Relaxed structures from a DFT study of SiF4 adsorbed on Si-terminated tetragonal MoSi2(112) precovered with 7.3 Si per nm²

They can include metastable forms and reference structures, such as a clean host or a free molecule. Learned potentials proposed many of the starting structures, and made any amorphous part.

A slab (F4Mo24Si70), relaxed in rev-vdW-DF2 with the first 48 atoms held:
98
Lattice="12.8556 0 0 -3.222 9.6417 0 0 0 27.5" pbc="T T F"
Si 3.178 3.18 6
Si 9.606 3.18 6
Si -0.039 6.394 6
Si 6.389 6.394 6
Si 3.172 9.608 6
Si 9.6 9.608 6
Si 5.609 2.397 6.673
Si 12.036 2.397 6.673
Si 2.392 5.611 6.673
Si 8.82 5.611 6.673
Si -0.825 8.825 6.673
Si 5.603 8.825 6.673
Mo 1.581 1.583 7.321
Mo 8.009 1.583 7.321
Mo 4.793 4.797 7.321
Mo 11.22 4.797 7.321
Mo 1.576 8.011 7.321
Mo 8.004 8.011 7.321
Si 3.982 0.769 7.968
Si 10.41 0.769 7.968
Si 0.765 3.983 7.968
Si 7.193 3.983 7.968
Si 3.977 7.197 7.968
Si 10.404 7.197 7.968
Si 3.196 3.199 8.641
Si 9.624 3.199 8.641
Si -0.02 6.413 8.641
Si 6.407 6.413 8.641
Si 3.191 9.627 8.641
Si 9.619 9.627 8.641
Mo 5.597 2.385 9.289
Mo 12.024 2.385 9.289
Mo 2.38 5.599 9.289
Mo 8.808 5.599 9.289
Mo -0.836 8.813 9.289
Mo 5.591 8.813 9.289
Si 1.57 1.571 9.937
Si 7.997 1.571 9.937
Si 4.781 4.785 9.937
Si 11.209 4.785 9.937
Si 1.564 7.999 9.937
Si 7.992 7.999 9.937
Si 4 0.787 10.609
Si 10.428 0.787 10.609
Si 0.784 4.001 10.609
Si 7.212 4.001 10.609
Si 3.995 7.215 10.609
Si 10.423 7.215 10.609
Mo 3.18 3.187 11.267
Mo 9.607 3.182 11.272
Mo -0.029 6.398 11.33
Mo 6.4 6.402 11.3
Mo 3.178 9.618 11.278
Mo 9.605 9.618 11.281
Si 2.381 5.592 11.938
Si 8.813 5.578 11.944
Si -0.837 8.82 11.908
Si 5.583 8.83 11.908
Si 5.597 2.38 11.953
Si 12.023 2.377 11.956
Si 1.59 1.573 12.534
Si 4.783 4.81 12.545
Si 11.221 4.803 12.539
Si 8.023 8.021 12.474
Si 7.99 1.553 12.559
Si 1.6 8.014 12.652
Mo 3.994 0.801 13.198
Mo 10.431 0.76 13.217
Mo 4.03 7.259 13.213
Mo 10.399 7.257 13.231
Mo 0.825 3.996 13.274
Mo 7.248 4.02 13.285
Si 0.007 0.013 13.837
Si 9.638 3.139 13.784
Si 3.212 3.202 13.78
Si 6.443 6.408 13.834
Si 3.128 9.615 13.846
Si -0.014 6.374 13.912
Si -0.575 8.624 14.476
Si 8.885 5.545 14.62
Si 2.371 5.702 14.562
Si 5.629 8.729 14.552
Si 1.079 1.91 14.989
Si 7.388 1.983 14.98
Si -1.361 4.289 14.988
Si 5.015 4.391 15.012
Si 8.127 8.018 15.014
Si 11.499 1.914 15.327
Si 4.997 1.973 15.314
Si 9.358 0.896 15.92
Si 2.998 0.755 15.952
Si 4.047 6.413 15.995
Si 10.611 6.351 15.979
F 2.187 3.793 17.782
F 0.826 5.984 17.905
F -0.292 3.731 18.429
Si 1.042 4.563 18.545
F 1.439 4.718 20.058

A slab (F4Mo24Si70), relaxed in rev-vdW-DF2 with the first 48 atoms held:
98
Lattice="12.8556 0 0 -3.222 9.6417 0 0 0 27.5" pbc="T T F"
Si 3.178 3.18 6
Si 9.606 3.18 6
Si -0.039 6.394 6
Si 6.389 6.394 6
Si 3.172 9.608 6
Si 9.6 9.608 6
Si 5.609 2.397 6.673
Si 12.036 2.397 6.673
Si 2.392 5.611 6.673
Si 8.82 5.611 6.673
Si -0.825 8.825 6.673
Si 5.603 8.825 6.673
Mo 1.581 1.583 7.321
Mo 8.009 1.583 7.321
Mo 4.793 4.797 7.321
Mo 11.22 4.797 7.321
Mo 1.576 8.011 7.321
Mo 8.004 8.011 7.321
Si 3.982 0.769 7.968
Si 10.41 0.769 7.968
Si 0.765 3.983 7.968
Si 7.193 3.983 7.968
Si 3.977 7.197 7.968
Si 10.404 7.197 7.968
Si 3.196 3.199 8.641
Si 9.624 3.199 8.641
Si -0.02 6.413 8.641
Si 6.407 6.413 8.641
Si 3.191 9.627 8.641
Si 9.619 9.627 8.641
Mo 5.597 2.385 9.289
Mo 12.024 2.385 9.289
Mo 2.38 5.599 9.289
Mo 8.808 5.599 9.289
Mo -0.836 8.813 9.289
Mo 5.591 8.813 9.289
Si 1.57 1.571 9.937
Si 7.997 1.571 9.937
Si 4.781 4.785 9.937
Si 11.209 4.785 9.937
Si 1.564 7.999 9.937
Si 7.992 7.999 9.937
Si 4 0.787 10.609
Si 10.428 0.787 10.609
Si 0.784 4.001 10.609
Si 7.212 4.001 10.609
Si 3.995 7.215 10.609
Si 10.423 7.215 10.609
Mo 3.181 3.187 11.266
Mo 9.606 3.182 11.27
Mo -0.029 6.399 11.331
Mo 6.4 6.402 11.3
Mo 3.178 9.618 11.278
Mo 9.605 9.618 11.281
Si 2.381 5.592 11.937
Si 8.813 5.579 11.944
Si -0.837 8.82 11.908
Si 5.583 8.83 11.91
Si 5.597 2.38 11.953
Si 12.023 2.376 11.955
Si 1.589 1.572 12.534
Si 4.783 4.809 12.543
Si 11.22 4.803 12.538
Si 8.023 8.022 12.474
Si 7.99 1.553 12.56
Si 1.6 8.014 12.654
Mo 3.994 0.801 13.198
Mo 10.431 0.761 13.218
Mo 4.03 7.258 13.215
Mo 10.398 7.257 13.232
Mo 0.825 3.995 13.269
Mo 7.248 4.021 13.286
Si 0.009 0.015 13.838
Si 9.64 3.143 13.783
Si 3.211 3.201 13.778
Si 6.443 6.407 13.832
Si 3.129 9.615 13.847
Si -0.013 6.373 13.915
Si -0.577 8.627 14.477
Si 8.885 5.55 14.62
Si 2.375 5.695 14.563
Si 5.631 8.726 14.555
Si 1.076 1.92 14.99
Si 7.388 1.983 14.98
Si -1.351 4.282 14.984
Si 5.018 4.388 15.009
Si 8.125 8.019 15.014
Si 11.499 1.911 15.33
Si 4.998 1.971 15.313
Si 9.357 0.897 15.919
Si 2.996 0.762 15.951
Si 10.625 6.345 15.967
Si 4.055 6.412 15.992
F 0.799 4.605 17.558
F 0.955 7.181 17.748
Si 0.956 5.825 18.549
F 2.303 5.673 19.345
F -0.251 5.816 19.559

A slab (F4Mo24Si70), relaxed in rev-vdW-DF2 with the first 48 atoms held:
98
Lattice="12.8556 0 0 -3.222 9.6417 0 0 0 27.5" pbc="T T F"
Si 3.178 3.18 6
Si 9.606 3.18 6
Si -0.039 6.394 6
Si 6.389 6.394 6
Si 3.172 9.608 6
Si 9.6 9.608 6
Si 5.609 2.397 6.673
Si 12.036 2.397 6.673
Si 2.392 5.611 6.673
Si 8.82 5.611 6.673
Si -0.825 8.825 6.673
Si 5.603 8.825 6.673
Mo 1.581 1.583 7.321
Mo 8.009 1.583 7.321
Mo 4.793 4.797 7.321
Mo 11.22 4.797 7.321
Mo 1.576 8.011 7.321
Mo 8.004 8.011 7.321
Si 3.982 0.769 7.968
Si 10.41 0.769 7.968
Si 0.765 3.983 7.968
Si 7.193 3.983 7.968
Si 3.977 7.197 7.968
Si 10.404 7.197 7.968
Si 3.196 3.199 8.641
Si 9.624 3.199 8.641
Si -0.02 6.413 8.641
Si 6.407 6.413 8.641
Si 3.191 9.627 8.641
Si 9.619 9.627 8.641
Mo 5.597 2.385 9.289
Mo 12.024 2.385 9.289
Mo 2.38 5.599 9.289
Mo 8.808 5.599 9.289
Mo -0.836 8.813 9.289
Mo 5.591 8.813 9.289
Si 1.57 1.571 9.937
Si 7.997 1.571 9.937
Si 4.781 4.785 9.937
Si 11.209 4.785 9.937
Si 1.564 7.999 9.937
Si 7.992 7.999 9.937
Si 4 0.787 10.609
Si 10.428 0.787 10.609
Si 0.784 4.001 10.609
Si 7.212 4.001 10.609
Si 3.995 7.215 10.609
Si 10.423 7.215 10.609
Mo 3.18 3.187 11.267
Mo 9.607 3.182 11.272
Mo -0.029 6.398 11.33
Mo 6.4 6.402 11.3
Mo 3.178 9.618 11.278
Mo 9.605 9.618 11.281
Si 2.38 5.592 11.938
Si 8.813 5.579 11.944
Si -0.837 8.82 11.908
Si 5.583 8.83 11.908
Si 5.596 2.38 11.953
Si 12.023 2.377 11.956
Si 1.59 1.573 12.534
Si 4.783 4.81 12.545
Si 11.221 4.803 12.539
Si 8.023 8.021 12.474
Si 7.99 1.553 12.559
Si 1.6 8.014 12.653
Mo 3.994 0.801 13.198
Mo 10.431 0.76 13.217
Mo 4.03 7.259 13.213
Mo 10.398 7.257 13.231
Mo 0.825 3.996 13.274
Mo 7.248 4.021 13.285
Si 0.007 0.013 13.837
Si 9.637 3.139 13.784
Si 3.212 3.202 13.78
Si 6.443 6.408 13.834
Si 3.128 9.615 13.846
Si -0.014 6.374 13.912
Si -0.575 8.624 14.476
Si 8.884 5.545 14.62
Si 2.371 5.702 14.562
Si 5.629 8.729 14.552
Si 1.079 1.91 14.989
Si 7.388 1.983 14.98
Si -1.362 4.29 14.988
Si 5.015 4.39 15.012
Si 8.127 8.019 15.014
Si 11.498 1.914 15.327
Si 4.997 1.972 15.314
Si 9.358 0.897 15.92
Si 2.997 0.755 15.953
Si 4.047 6.412 15.995
Si 10.609 6.351 15.979
F 2.16 3.797 17.803
F 0.816 5.999 17.897
F -0.328 3.759 18.416
Si 1.01 4.58 18.546
F 1.385 4.739 20.065

A slab (F4Mo24Si70), relaxed in rev-vdW-DF2 with the first 48 atoms held:
98
Lattice="12.8556 0 0 -3.222 9.6417 0 0 0 27.5" pbc="T T F"
Si 3.178 3.18 6
Si 9.606 3.18 6
Si -0.039 6.394 6
Si 6.389 6.394 6
Si 3.172 9.608 6
Si 9.6 9.608 6
Si 5.609 2.397 6.673
Si 12.036 2.397 6.673
Si 2.392 5.611 6.673
Si 8.82 5.611 6.673
Si -0.825 8.825 6.673
Si 5.603 8.825 6.673
Mo 1.581 1.583 7.321
Mo 8.009 1.583 7.321
Mo 4.793 4.797 7.321
Mo 11.22 4.797 7.321
Mo 1.576 8.011 7.321
Mo 8.004 8.011 7.321
Si 3.982 0.769 7.968
Si 10.41 0.769 7.968
Si 0.765 3.983 7.968
Si 7.193 3.983 7.968
Si 3.977 7.197 7.968
Si 10.404 7.197 7.968
Si 3.196 3.199 8.641
Si 9.624 3.199 8.641
Si -0.02 6.413 8.641
Si 6.407 6.413 8.641
Si 3.191 9.627 8.641
Si 9.619 9.627 8.641
Mo 5.597 2.385 9.289
Mo 12.024 2.385 9.289
Mo 2.38 5.599 9.289
Mo 8.808 5.599 9.289
Mo -0.836 8.813 9.289
Mo 5.591 8.813 9.289
Si 1.57 1.571 9.937
Si 7.997 1.571 9.937
Si 4.781 4.785 9.937
Si 11.209 4.785 9.937
Si 1.564 7.999 9.937
Si 7.992 7.999 9.937
Si 4 0.787 10.609
Si 10.428 0.787 10.609
Si 0.784 4.001 10.609
Si 7.212 4.001 10.609
Si 3.995 7.215 10.609
Si 10.423 7.215 10.609
Mo 3.181 3.187 11.266
Mo 9.606 3.182 11.271
Mo -0.029 6.399 11.331
Mo 6.4 6.402 11.3
Mo 3.178 9.618 11.278
Mo 9.605 9.618 11.281
Si 2.381 5.592 11.938
Si 8.813 5.579 11.944
Si -0.837 8.82 11.908
Si 5.583 8.83 11.909
Si 5.597 2.38 11.953
Si 12.023 2.377 11.955
Si 1.589 1.573 12.534
Si 4.783 4.809 12.544
Si 11.221 4.803 12.539
Si 8.023 8.022 12.474
Si 7.99 1.554 12.56
Si 1.599 8.014 12.653
Mo 3.994 0.801 13.198
Mo 10.431 0.761 13.218
Mo 4.03 7.258 13.215
Mo 10.398 7.257 13.232
Mo 0.824 3.995 13.269
Mo 7.248 4.021 13.286
Si 0.008 0.015 13.838
Si 9.64 3.143 13.783
Si 3.211 3.201 13.778
Si 6.444 6.408 13.832
Si 3.128 9.615 13.847
Si -0.014 6.373 13.916
Si -0.577 8.627 14.477
Si 8.885 5.547 14.62
Si 2.373 5.695 14.562
Si 5.631 8.726 14.554
Si 1.075 1.92 14.99
Si 7.388 1.983 14.98
Si -1.353 4.286 14.986
Si 5.019 4.386 15.009
Si 8.126 8.018 15.014
Si 11.498 1.914 15.329
Si 4.998 1.969 15.314
Si 9.357 0.897 15.919
Si 2.994 0.761 15.951
Si 10.618 6.345 15.972
Si 4.054 6.408 15.991
F 0.823 4.593 17.571
F 0.952 7.174 17.72
Si 0.982 5.83 18.541
F 2.343 5.705 19.319
F -0.208 5.823 19.57

A slab (F4Mo24Si70), relaxed in rev-vdW-DF2 with the first 48 atoms held:
98
Lattice="12.8556 0 0 -3.222 9.6417 0 0 0 27.5" pbc="T T F"
Si 3.178 3.18 6
Si 9.606 3.18 6
Si -0.039 6.394 6
Si 6.389 6.394 6
Si 3.172 9.608 6
Si 9.6 9.608 6
Si 5.609 2.397 6.673
Si 12.036 2.397 6.673
Si 2.392 5.611 6.673
Si 8.82 5.611 6.673
Si -0.825 8.825 6.673
Si 5.603 8.825 6.673
Mo 1.581 1.583 7.321
Mo 8.009 1.583 7.321
Mo 4.793 4.797 7.321
Mo 11.22 4.797 7.321
Mo 1.576 8.011 7.321
Mo 8.004 8.011 7.321
Si 3.982 0.769 7.968
Si 10.41 0.769 7.968
Si 0.765 3.983 7.968
Si 7.193 3.983 7.968
Si 3.977 7.197 7.968
Si 10.404 7.197 7.968
Si 3.196 3.199 8.641
Si 9.624 3.199 8.641
Si -0.02 6.413 8.641
Si 6.407 6.413 8.641
Si 3.191 9.627 8.641
Si 9.619 9.627 8.641
Mo 5.597 2.385 9.289
Mo 12.024 2.385 9.289
Mo 2.38 5.599 9.289
Mo 8.808 5.599 9.289
Mo -0.836 8.813 9.289
Mo 5.591 8.813 9.289
Si 1.57 1.571 9.937
Si 7.997 1.571 9.937
Si 4.781 4.785 9.937
Si 11.209 4.785 9.937
Si 1.564 7.999 9.937
Si 7.992 7.999 9.937
Si 4 0.787 10.609
Si 10.428 0.787 10.609
Si 0.784 4.001 10.609
Si 7.212 4.001 10.609
Si 3.995 7.215 10.609
Si 10.423 7.215 10.609
Mo 3.181 3.187 11.266
Mo 9.606 3.182 11.271
Mo -0.03 6.399 11.331
Mo 6.4 6.402 11.3
Mo 3.178 9.618 11.278
Mo 9.605 9.618 11.281
Si 2.381 5.592 11.938
Si 8.813 5.579 11.944
Si -0.837 8.82 11.908
Si 5.583 8.829 11.909
Si 5.597 2.38 11.953
Si 12.023 2.377 11.954
Si 1.589 1.573 12.534
Si 4.783 4.81 12.544
Si 11.22 4.803 12.539
Si 8.023 8.022 12.474
Si 7.99 1.553 12.56
Si 1.599 8.014 12.653
Mo 3.994 0.801 13.198
Mo 10.431 0.76 13.218
Mo 4.03 7.258 13.215
Mo 10.398 7.257 13.232
Mo 0.824 3.995 13.269
Mo 7.248 4.021 13.286
Si 0.009 0.015 13.838
Si 9.64 3.142 13.783
Si 3.211 3.201 13.778
Si 6.445 6.408 13.833
Si 3.128 9.615 13.847
Si -0.015 6.373 13.915
Si -0.577 8.628 14.477
Si 8.887 5.545 14.62
Si 2.373 5.696 14.562
Si 5.631 8.728 14.553
Si 1.075 1.919 14.99
Si 7.387 1.983 14.98
Si -1.352 4.283 14.986
Si 5.018 4.387 15.01
Si 8.127 8.018 15.013
Si 11.497 1.911 15.33
Si 4.997 1.971 15.314
Si 9.355 0.896 15.921
Si 2.994 0.761 15.952
Si 10.621 6.345 15.97
Si 4.052 6.408 15.993
F 0.833 4.507 17.549
F 0.927 7.084 17.757
Si 0.971 5.723 18.547
F 2.331 5.598 19.328
F -0.224 5.675 19.57
